Relaxed structures from a DFT study of randomly placed Mo vacancies in Mo3Si (Pm-3n); 12.0 per 100 lattice sites, or 16% of the Mo sites

They can include metastable forms, forms that only their symmetry keeps from distorting, and reference structures, such as a clean host or a free molecule. Many lattices were held, and may come from another functional. Learned potentials proposed many of the starting structures, and made any amorphous part.

A periodic cell (121 Mo and 48 Si atoms), relaxed in PBEsol with the lattice free:
169
Lattice="-0.0076 -9.622 -9.419 -0.0095 -9.5857 9.3824 -14.3579 -0.0128 0.0015" pbc="T T T"
Si -0.076 -9.614 -9.393
Si -11.977 -12.005 -7.061
Mo -3.557 -9.698 -7.126
Mo -1.215 -9.728 -7.061
Mo -10.765 -9.59 -7.061
Mo -8.377 -9.559 -7.113
Mo -5.951 -9.561 -7.136
Si -2.293 -7.317 -7.069
Mo -13.191 -9.614 -7.047
Si -11.932 -7.219 -7.044
Si -7.082 -7.166 -6.948
Mo -4.843 -12.048 -6.059
Mo -14.34 -7.136 -6.132
Mo -9.579 -12.028 -5.999
Mo -9.549 -7.202 -5.959
Mo -7.183 -13.233 -4.752
Mo -7.177 -10.828 -4.771
Si -4.742 -9.706 -4.783
Si -0.059 -9.501 -4.756
Mo -2.46 -6.106 -4.79
Si -9.59 -14.429 -4.709
Mo -12.001 -13.228 -4.729
Mo -11.994 -10.819 -4.719
Si -9.579 -9.632 -4.738
Mo -11.973 -8.412 -4.716
Mo -7.198 -8.442 -4.69
Mo -11.965 -5.986 -4.717
Si -9.558 -4.83 -4.712
Mo -7.129 -6.021 -4.641
Si -4.805 -4.731 -4.344
Mo -4.714 -7.308 -3.895
Mo -14.342 -11.979 -3.732
Mo -4.822 -12.044 -3.591
Mo -0.024 -7.183 -3.602
Mo -9.585 -12.058 -3.497
Mo -9.591 -7.222 -3.477
Mo -1.406 -14.357 -2.451
Si -2.419 -11.962 -2.456
Si -2.408 -7.163 -2.475
Mo -13.275 -14.415 -2.41
Mo -5.765 -14.43 -2.354
Mo -8.394 -9.666 -2.389
Mo -13.193 -9.592 -2.388
Mo -10.78 -9.632 -2.388
Mo -5.976 -9.629 -2.41
Mo -3.586 -9.589 -2.422
Mo -1.228 -9.566 -2.426
Si -7.211 -7.206 -2.354
Mo -8.302 -4.807 -2.352
Mo -1.141 -4.797 -2.397
Si -12.005 -16.79 -2.309
Si -7.126 -16.849 -2.306
Si -2.333 -16.788 -2.342
Mo -8.26 -14.462 -2.341
Mo -10.779 -14.411 -2.333
Si -11.956 -12.058 -2.333
Si -7.233 -12.072 -2.33
Si -12.018 -7.162 -2.345
Mo -10.84 -4.824 -2.344
Si -11.989 -2.422 -2.303
Si -7.273 -2.393 -2.303
Si -2.324 -2.384 -2.322
Mo -4.782 -7.176 -1.399
Mo -0.055 -11.98 -1.324
Mo -4.778 -12.036 -1.196
Mo -4.731 -16.824 -1.06
Mo -0.104 -7.145 -1.071
Mo -14.349 -2.412 -1.064
Mo -14.37 -16.785 -1.012
Mo -9.533 -16.831 -1.043
Mo -9.621 -2.386 -0.991
Si -9.592 -9.622 -0.08
Si -4.749 -9.577 -0.053
Mo -2.383 -8.163 -0.079
Mo -7.188 -5.971 -0.077
Si -14.248 -4.778 -0.098
Si -9.564 -4.81 -0.064
Si -4.812 -4.798 -0.148
Mo -2.361 -3.927 -0.139
Mo -7.159 -0.954 -0.076
Mo -2.374 -18.02 -0.035
Mo -12.044 -17.812 0.009
Mo -2.377 -15.561 0.042
Si -9.52 -14.437 -0.011
Si -0.05 -14.378 -0.045
Mo -11.998 -13.433 -0.024
Mo -7.102 -13.337 0.029
Mo -2.406 -13.174 -0.047
Mo -12.023 -10.936 -0.023
Mo -7.159 -10.852 -0.005
Mo -2.396 -10.687 -0.027
Si -0.032 -9.54 -0.02
Mo -12.002 -8.437 -0.041
Mo -7.151 -8.42 -0.039
Mo -11.947 -6.011 -0.044
Mo -7.164 -3.504 -0.034
Mo -2.422 -1.349 -0.035
Mo -12.022 -1.093 0.035
Si -9.621 -0.041 0.025
Mo -7.131 -15.832 0.058
Si -4.752 -14.467 0.053
Mo -11.924 -3.575 0.051
Mo -4.77 -2.432 0.892
Mo -9.568 -12.054 0.954
Mo -9.57 -7.204 0.969
Mo -0.072 -12.038 1.144
Mo -4.772 -7.178 1.069
Mo -4.784 -12.03 1.214
Mo -0.018 -2.433 1.413
Mo -4.692 -16.778 1.491
Mo -1.196 -4.931 2.201
Si -7.211 -2.336 2.232
Mo -10.919 -14.441 2.269
Mo -8.363 -14.446 2.339
Mo -1.283 -14.425 2.349
Si -12.017 -12.103 2.295
Mo -10.802 -9.64 2.29
Mo -8.384 -9.63 2.292
Si -12.013 -7.215 2.273
Si -7.204 -7.194 2.298
Si -2.426 -7.214 2.346
Mo -10.764 -4.797 2.327
Mo -8.378 -4.762 2.3
Mo -5.981 -4.799 2.292
Mo -3.601 -4.81 2.311
Si -2.423 -2.504 2.319
Si -7.18 -12.09 2.358
Si -2.478 -12.095 2.373
Mo -13.21 -9.633 2.353
Mo -5.991 -9.612 2.359
Mo -3.624 -9.596 2.383
Mo -1.228 -9.608 2.355
Mo -13.186 -4.808 2.354
Mo -5.723 -14.435 2.46
Mo -0.025 -7.218 3.328
Mo -9.596 -12.019 3.402
Mo -9.596 -7.219 3.418
Mo -0.081 -12.011 3.505
Mo -4.814 -7.2 3.492
Mo -4.822 -11.961 3.7
Si -14.36 -14.435 4.626
Si -0.069 -4.779 4.646
Mo -11.959 -13.229 4.684
Mo -12.006 -10.812 4.689
Mo -7.242 -10.789 4.724
Mo -2.428 -10.783 4.745
Si -9.611 -9.605 4.712
Mo -11.987 -8.4 4.695
Mo -7.211 -8.402 4.724
Mo -2.417 -8.323 4.726
Mo -11.984 -6.007 4.688
Mo -7.184 -6.003 4.694
Mo -2.407 -5.85 4.719
Si -4.765 -4.784 4.678
Mo -2.44 -13.291 4.752
Mo -7.187 -13.204 4.767
Si -0.076 -9.573 4.776
Si -4.849 -9.584 4.879
Mo -14.362 -12.066 5.898
Mo -9.621 -11.982 5.936
Mo -4.761 -7.19 5.931
Mo -0.01 -7.161 5.86
Mo -9.578 -7.201 5.972
Mo -4.808 -11.879 6.158
Mo -13.34 -9.574 7.085
Mo -10.821 -9.574 7.074
Mo -8.283 -9.581 7.11
Mo -3.432 -9.508 7.058
Si -4.742 -9.59 9.323

A periodic cell (121 Mo and 48 Si atoms), relaxed in PBEsol with the lattice free:
169
Lattice="4.7065 -9.4801 4.7627 14.2474 4.8125 0.0171 0.0213 4.8008 14.3896" pbc="T T T"
Mo 9.49 2.441 1.234
Mo 14.227 2.549 1.497
Si 7.082 2.501 2.329
Si 7.126 -2.381 2.442
Si 2.349 -2.336 2.444
Mo 8.257 0.012 2.443
Mo 3.329 0.07 2.353
Mo 5.801 0.077 2.401
Mo 15.415 0.085 2.449
Si 11.833 2.405 2.374
Mo 13.034 4.794 2.419
Mo 10.668 -0.032 2.471
Mo 13.058 0.038 2.466
Mo 4.712 2.485 3.387
Mo 4.747 -2.365 3.608
Mo 9.456 2.346 3.588
Mo 9.516 -2.411 3.801
Mo 14.259 -2.411 3.816
Mo 2.339 1.431 4.746
Mo 7.09 3.642 4.704
Mo 11.903 3.606 4.717
Mo 7.196 -6.168 4.775
Mo 11.861 -5.679 4.755
Si 4.8 -4.792 4.838
Si 9.462 -4.833 4.825
Si 14.269 -4.732 4.796
Si 18.801 -4.649 4.778
Mo 7.159 -3.658 4.813
Mo 2.413 -3.644 4.803
Mo 16.61 -1.309 4.817
Mo 7.091 -1.177 4.821
Mo 2.379 -1.079 4.781
Si 4.667 0.097 4.766
Mo 11.832 1.11 4.827
Mo 7.066 1.236 4.771
Si 14.307 4.796 4.828
Mo 11.902 -1.399 4.868
Si 9.485 -0.05 4.869
Si 14.255 -0.026 4.859
Mo 14.241 2.423 5.767
Mo 4.655 2.492 5.865
Mo 4.772 -7.183 5.989
Mo 4.725 -2.353 5.993
Mo 9.429 2.461 5.985
Mo 8.298 -4.703 7.138
Mo 10.75 -4.619 7.068
Si 2.329 -2.32 7.138
Si 11.844 2.521 7.131
Mo 8.361 4.83 7.146
Si 7.051 -6.95 7.195
Mo 3.782 -4.778 7.212
Si 7.178 -2.35 7.198
Si 11.735 -2.257 7.247
Si 16.621 -2.322 7.177
Mo 3.371 0.066 7.185
Mo 5.801 0.093 7.157
Mo 8.251 0.119 7.216
Mo 10.614 0.103 7.228
Mo 13.057 0.078 7.189
Mo 15.527 0.086 7.187
Si 2.302 2.348 7.165
Si 7.032 2.552 7.186
Mo 13.04 4.874 7.163
Mo 14.235 -2.252 8.142
Mo 14.24 2.5 8.247
Mo 4.699 -7.158 8.361
Mo 4.742 -2.366 8.356
Mo 4.705 2.523 8.351
Mo 9.435 2.479 8.376
Mo 14.234 7.208 8.43
Si 9.483 -4.599 9.426
Si 14.206 -4.66 9.529
Mo 7.113 -3.566 9.549
Mo 11.884 -3.474 9.472
Si 9.477 4.799 9.542
Si 14.314 4.868 9.488
Si 4.811 -4.742 9.619
Mo 16.581 -3.538 9.552
Mo 7.112 -1.133 9.572
Mo 11.869 -1.083 9.561
Mo 16.599 -1.096 9.569
Mo 2.405 -1.018 9.582
Si 9.458 0.017 9.623
Si 4.773 0.106 9.557
Si 14.217 0.102 9.57
Mo 11.85 1.286 9.56
Mo 16.626 1.305 9.559
Mo 2.372 1.473 9.611
Mo 7.099 1.461 9.577
Mo 11.899 3.663 9.56
Mo 11.863 6.017 9.584
Mo 14.211 -2.285 10.633
Mo 4.67 -7.141 10.759
Mo 4.741 -2.321 10.77
Mo 9.498 2.447 10.791
Mo 4.748 2.51 10.751
Mo 14.273 2.518 10.774
Mo 14.187 7.237 10.858
Mo 6.177 -4.701 11.939
Mo 10.506 -4.595 11.854
Si 7.21 -2.334 11.916
Si 11.852 -2.309 11.902
Mo 15.249 0.116 11.944
Si 16.505 -2.293 11.957
Mo 5.957 0.047 11.991
Mo 8.424 0.043 11.996
Mo 3.581 0.105 11.997
Mo 10.898 0.085 11.97
Mo 17.799 0.086 11.978
Si 7.147 2.424 12
Si 11.918 2.441 12.017
Si 2.348 2.545 12.012
Si 16.61 2.48 11.978
Mo 3.798 4.797 12.004
Mo 8.153 4.835 12.008
Mo 10.595 4.793 11.993
Mo 13.048 4.862 11.995
Mo 15.415 4.943 12.031
Si 11.811 7.191 12.101
Mo 9.557 -2.336 13.031
Mo 14.178 -2.284 13.105
Mo 4.758 -2.352 13.154
Mo 4.757 2.475 13.189
Mo 9.516 2.451 13.239
Mo 14.253 2.524 13.204
Mo 9.5 7.207 13.217
Mo 14.179 7.284 13.37
Si 9.504 -4.649 14.323
Mo 7.126 -3.673 14.3
Mo 11.88 -1.188 14.346
Si 14.19 0.114 14.305
Si 4.756 -4.744 14.366
Mo 11.853 -3.629 14.358
Mo 7.146 -1.246 14.373
Mo 16.544 -1.078 14.392
Si 9.56 0.044 14.368
Si 4.766 0.062 14.387
Mo 7.161 1.231 14.396
Mo 16.6 1.309 14.393
Mo 2.359 1.377 14.418
Mo 11.892 1.376 14.427
Mo 7.144 3.629 14.428
Mo 16.61 3.72 14.402
Mo 2.379 3.845 14.429
Mo 11.864 3.84 14.44
Si 4.772 4.845 14.405
Si 9.494 4.85 14.428
Mo 7.115 6.11 14.418
Mo 11.879 8.411 14.425
Si 14.197 4.944 14.463
Mo 9.493 -2.327 15.544
Mo 14.19 -2.322 15.545
Mo 4.755 -2.355 15.562
Mo 4.747 2.446 15.598
Mo 9.525 2.43 15.718
Mo 14.259 2.477 15.716
Mo 13.297 0.037 16.74
Mo 5.86 -4.691 16.767
Si 7.164 -2.449 16.791
Si 11.819 -2.317 16.765
Mo 3.582 0.041 16.794
Mo 5.975 -0.006 16.791
Mo 8.349 0.013 16.781
Mo 10.8 0.043 16.775
Mo 17.542 0.082 16.819
Si 16.615 2.487 16.808
Si 11.924 2.384 16.887
Mo 4.774 -2.345 17.986
Mo 9.522 -2.315 18.079

A periodic cell (121 Mo and 48 Si atoms), relaxed in PBEsol with the lattice free:
169
Lattice="0.018 -9.443 -9.5185 0.0004 -9.4638 9.5393 -14.4544 -4.713 0.0184" pbc="T T T"
Mo -4.854 -11.825 -8.327
Mo -9.662 -11.872 -8.249
Mo -13.432 -14.23 -7.19
Mo -8.434 -14.225 -7.178
Mo -1.438 -9.463 -7.156
Mo -10.888 -14.227 -7.109
Si -12.032 -11.858 -7.101
Si -7.297 -11.85 -7.106
Si -2.491 -11.85 -7.096
Mo -5.846 -9.496 -7.129
Mo -0.112 -11.789 -6.193
Mo -0.021 -7.088 -5.987
Mo -4.819 -11.849 -5.928
Si -9.628 -14.168 -4.775
Mo -12.052 -13.209 -4.768
Mo -7.224 -13.208 -4.751
Si -9.609 -9.541 -4.836
Si -4.728 -9.469 -4.78
Si -0.026 -9.498 -4.825
Mo -7.18 -8.306 -4.797
Mo -2.368 -8.271 -4.754
Mo -2.359 -5.725 -4.771
Si -4.805 -14.22 -4.745
Si -0.007 -14.06 -4.745
Mo -12.02 -10.758 -4.733
Mo -7.214 -10.768 -4.735
Mo -2.415 -10.844 -4.749
Si -14.415 -9.411 -4.726
Mo -14.412 -16.501 -3.664
Mo -4.82 -16.524 -3.612
Mo -9.64 -11.855 -3.586
Mo -9.683 -16.564 -3.49
Mo -14.409 -11.809 -3.545
Mo -4.817 -11.845 -3.537
Mo -9.588 -7.102 -3.541
Si -7.092 -7.086 -2.48
Si -2.433 -7.059 -2.473
Mo -13.034 -18.852 -2.378
Si -12.003 -16.491 -2.361
Si -7.272 -16.516 -2.393
Mo -1.091 -14.175 -2.359
Mo -13.219 -14.143 -2.362
Si -2.342 -11.898 -2.413
Mo -10.781 -9.453 -2.4
Mo -3.578 -9.468 -2.359
Mo -1.168 -9.463 -2.383
Mo -13.22 -9.432 -2.366
Mo -8.408 -9.432 -2.413
Mo -5.968 -9.445 -2.379
Si -11.999 -7.071 -2.415
Mo -3.594 -4.702 -2.38
Mo -1.169 -4.673 -2.355
Mo -8.613 -18.949 -2.343
Si -2.423 -16.521 -2.306
Mo -8.43 -14.159 -2.342
Mo -6.002 -14.167 -2.34
Mo -3.57 -14.205 -2.333
Mo -10.811 -14.115 -2.312
Si -11.945 -11.779 -2.284
Si -7.301 -11.811 -2.322
Mo -6.007 -4.752 -2.336
Mo -4.707 -7.097 -1.322
Mo -14.392 -16.516 -1.165
Mo -0.001 -7.044 -1.176
Mo -14.387 -21.249 -1.135
Mo -4.867 -16.581 -1.143
Mo -4.785 -11.805 -1.145
Mo -9.625 -16.514 -0.984
Si -9.573 -9.464 -0.058
Mo -7.251 -20.203 0.021
Mo -12.024 -20.124 0.04
Si -14.38 -18.876 -0.004
Si -4.83 -18.923 0.022
Mo -12.007 -17.706 0.038
Mo -7.27 -17.748 0.025
Mo -7.213 -15.356 0.038
Mo -12.005 -15.304 0.046
Si -14.416 -14.151 0.033
Si -4.72 -14.243 0.044
Mo -2.377 -10.735 0.002
Mo -7.163 -10.495 0.032
Mo -12.035 -10.324 0.031
Mo -2.384 -8.252 -0.015
Mo -7.253 -8.056 -0.046
Mo -11.92 -6.181 0.029
Mo -2.389 -5.794 -0.033
Si -9.684 -4.781 -0.014
Si -4.801 -4.81 0.015
Si -0.016 -4.596 0.008
Mo -7.23 -3.774 0.002
Mo -2.474 -3.295 -0.001
Si -0.138 -0.077 -0.003
Mo -12.104 -22.651 0.052
Si -9.664 -18.914 0.053
Si -9.611 -14.113 0.054
Mo -2.358 -13.179 0.079
Mo -7.206 -12.959 0.067
Mo -12.004 -12.827 0.081
Si -4.799 -9.282 0.05
Mo -9.661 -7.112 1.12
Mo -0.032 -16.548 1.166
Mo -4.802 -11.808 1.216
Mo -14.425 -11.746 1.223
Mo -9.595 -11.731 1.176
Mo -4.792 -16.601 1.308
Mo -14.396 -16.533 1.257
Mo -13.417 -18.917 2.423
Mo -10.907 -18.946 2.419
Mo -8.364 -18.948 2.397
Si -7.223 -16.571 2.372
Si -11.97 -16.546 2.403
Mo -5.913 -14.18 2.414
Mo -3.492 -14.21 2.418
Mo -13.223 -14.117 2.436
Mo -8.404 -14.14 2.427
Si -2.326 -11.878 2.401
Mo -3.584 -9.465 2.397
Mo -13.25 -9.369 2.414
Mo -8.423 -9.446 2.376
Mo -5.989 -9.406 2.394
Mo -1.16 -9.442 2.402
Mo -10.831 -9.349 2.361
Si -7.261 -7.076 2.392
Si -2.436 -7.071 2.366
Mo -6.051 -4.761 2.38
Mo -3.643 -4.745 2.364
Mo -1.199 -4.683 2.376
Si -2.437 -16.554 2.459
Mo -10.8 -14.083 2.454
Si -7.286 -11.79 2.452
Si -11.91 -11.701 2.47
Si -12.071 -7.041 2.613
Mo -4.828 -7.088 3.398
Mo -9.607 -16.543 3.547
Mo -4.749 -11.811 3.594
Mo -14.448 -11.734 3.599
Mo -9.623 -7.094 3.561
Mo -14.411 -16.507 3.735
Mo -4.8 -16.566 3.816
Mo -7.191 -15.366 4.743
Si -9.601 -9.514 4.734
Mo -2.412 -5.723 4.744
Mo -12.012 -17.733 4.784
Mo -12.023 -15.314 4.795
Si -4.764 -14.193 4.81
Si -9.613 -14.102 4.801
Mo -7.188 -12.962 4.787
Mo -12.072 -12.821 4.829
Mo -2.389 -10.799 4.767
Mo -7.197 -10.525 4.772
Mo -12.08 -10.37 4.84
Si -4.801 -9.411 4.783
Si -0.019 -9.437 4.822
Mo -2.399 -8.234 4.773
Mo -7.244 -8.069 4.756
Mo -4.843 -11.787 5.977
Mo -0.033 -7.04 5.986
Mo -14.444 -16.534 6.226
Si -7.353 -11.839 7.146
Si -2.437 -11.803 7.121
Mo -3.674 -9.441 7.133
Mo -13.273 -14.2 7.213
Mo -10.841 -14.189 7.165
Mo -8.435 -14.226 7.152
Si -12.011 -11.788 7.189
Mo -6.175 -9.458 7.171
Mo -1.254 -9.436 7.172
Mo -9.663 -11.871 8.381
Mo -4.856 -11.827 8.365
